Relaxed structures: Pm-3m ZrRh3(110) on Fm-3m Co2FeAl(110)

1 cell of ZrRh3(110) on 1 of Co2FeAl(110), with [001] along [1-10]; the film is strained by +1.8% and +1.8% in the plane and −0.9% along its normal. The learned potential PET-MAD placed the film on the substrate, for up to three pairs of terminations. DFT then relaxed up to 6 Å on each side of the interface, with the rest of the substrate held and the rest of the film rigid, and the same atoms of each slab alone.

The interface (6 Al, 12 Co, 6 Fe, 15 Rh and 5 Zr atoms), relaxed in r2SCAN+rVV10:
44
Lattice="3.9907 0 0 0 5.6437 0 0 0 38.4" pbc="T T F"
Al 1.995 0 7.212
Co 0 1.411 7.212
Fe 1.995 2.822 7.212
Co 0 4.233 7.212
Fe 0 0 9.207
Co 1.995 1.411 9.207
Al 0 2.822 9.207
Co 1.995 4.233 9.207
Al 1.995 0 11.203
Co 0 1.411 11.203
Fe 1.995 2.822 11.203
Co 0 4.233 11.203
Fe 0 0 13.182
Co 1.996 1.411 13.214
Al 0 2.822 13.184
Co 1.996 4.233 13.214
Al 1.996 0 15.217
Co 0 1.406 15.173
Fe 1.996 2.822 15.238
Co 0 4.238 15.173
Fe 0.001 0.001 17.116
Al 0.001 2.822 17.077
Co 1.996 1.314 17.333
Co 1.996 4.33 17.331
Rh 0.003 1.462 19.118
Rh 0.003 4.183 19.118
Zr 1.998 0.001 20.286
Rh 1.998 2.823 20.294
Rh 0.003 1.382 21.755
Rh 0.003 4.264 21.755
Rh 1.998 0.001 23.086
Zr 1.998 2.823 23.078
Rh 0.003 1.411 24.463
Rh 0.003 4.235 24.462
Zr 1.998 0.001 25.837
Rh 1.998 2.823 25.837
Rh 0.004 1.41 27.203
Rh 0.003 4.234 27.203
Rh 1.999 0.001 28.572
Zr 1.997 2.825 28.561
Rh 0.003 1.406 29.991
Rh 0.004 4.232 29.992
Zr 2 5.643 31.114
Rh 1.999 2.815 31.189

The strained slab of Pm-3m ZrRh3(110) alone (15 Rh and 5 Zr atoms), relaxed in r2SCAN+rVV10:
20
Lattice="3.9907 0 0 0 5.6437 0 0 0 25.6" pbc="T T F"
Rh 0.005 1.43 6.775
Rh 0.006 4.217 6.775
Zr 2.001 0.003 7.965
Rh 2.001 2.824 7.987
Rh 0.006 1.389 9.37
Rh 0.005 4.259 9.37
Rh 2.001 0.002 10.728
Zr 2.001 2.824 10.739
Rh 0.005 1.411 12.1
Rh 0.005 4.235 12.098
Zr 2.001 0.001 13.473
Rh 2.001 2.823 13.473
Rh 0.006 1.41 14.839
Rh 0.006 4.234 14.839
Rh 2.001 0.001 16.208
Zr 1.999 2.825 16.197
Rh 0.005 1.407 17.627
Rh 0.006 4.232 17.628
Zr 2.003 0 18.75
Rh 2.002 2.816 18.826

The interface (6 Al, 12 Co, 6 Fe, 15 Rh and 5 Zr atoms), relaxed in r2SCAN+rVV10:
44
Lattice="3.9907 0 0 0 5.6437 0 0 0 38.4" pbc="T T F"
Al 1.995 0 7.101
Co 0 1.411 7.101
Fe 1.995 2.822 7.101
Co 0 4.233 7.101
Fe 0 0 9.097
Co 1.995 1.411 9.097
Al 0 2.822 9.097
Co 1.995 4.233 9.097
Al 1.995 0 11.092
Co 0 1.411 11.092
Fe 1.995 2.822 11.092
Co 0 4.233 11.092
Fe 3.99 0 13.089
Co 1.995 1.412 13.085
Al 3.99 2.822 13.095
Co 1.995 4.232 13.085
Al 1.995 0 15.054
Co 3.99 1.399 15.105
Fe 1.995 2.822 15.079
Co 3.99 4.245 15.105
Co 1.994 1.384 17.044
Co 1.994 4.259 17.044
Al 3.989 2.822 17.051
Fe 3.989 0 17.2
Rh 1.992 5.642 19.127
Zr 1.993 2.819 19.313
Rh 3.987 1.375 20.436
Rh 3.987 4.263 20.435
Rh 1.991 2.819 21.894
Zr 1.991 5.641 21.895
Rh 3.986 1.402 23.22
Rh 3.986 4.237 23.22
Zr 1.991 2.819 24.591
Rh 1.991 5.641 24.59
Rh 3.986 1.407 25.965
Rh 3.986 4.231 25.964
Zr 1.991 0 27.328
Rh 1.991 2.82 27.325
Rh 3.987 1.426 28.688
Rh 3.987 4.216 28.689
Rh 1.992 0 30.06
Zr 1.991 2.823 30.102
Rh 3.989 1.375 31.289
Rh 3.987 4.264 31.289

The strained slab of Pm-3m ZrRh3(110) alone (15 Rh and 5 Zr atoms), relaxed in r2SCAN+rVV10:
20
Lattice="3.9907 0 0 0 5.6437 0 0 0 25.6" pbc="T T F"
Zr 1.981 2.814 6.845
Rh 1.98 5.637 6.778
Rh 3.976 1.395 7.959
Rh 3.976 4.234 7.958
Rh 1.98 2.815 9.384
Zr 1.981 5.637 9.428
Rh 3.976 1.412 10.765
Rh 3.976 4.218 10.765
Zr 1.98 2.816 12.128
Rh 1.98 5.638 12.128
Rh 3.976 1.404 13.503
Rh 3.976 4.228 13.501
Rh 1.98 2.817 14.862
Zr 1.98 5.641 14.866
Rh 3.976 1.422 16.226
Rh 3.976 4.213 16.227
Zr 1.981 2.82 17.639
Rh 1.981 5.641 17.597
Rh 3.978 1.371 18.826
Rh 3.976 4.261 18.826
